Relaxed crystal structures

TlV4O8 (Cm), relaxed in r2SCAN+U:
{"group": "Cm", "cell": {"a": 13.935, "b": 3.034, "c": 9.821, "beta": 134.46}, "sites": [["Tl", "2a", 0, 0, 0], ["V", "2a", 0.1547, 0, 0.8076], ["V", "2a", 0.3392, 0, 0.4928], ["V", "2a", 0.6542, 0, 0.492], ["V", "2a", 0.8389, 0, 0.1724], ["O", "2a", 0.0313, 0, 0.3555], ["O", "2a", 0.2905, 0, 0.6263], ["O", "2a", 0.3333, 0, 0.2958], ["O", "2a", 0.3437, 0, 0.0452], ["O", "2a", 0.659, 0, 0.6839], ["O", "2a", 0.6608, 0, 0.9553], ["O", "2a", 0.7005, 0, 0.3522], ["O", "2a", 0.9584, 0, 0.6258]]}
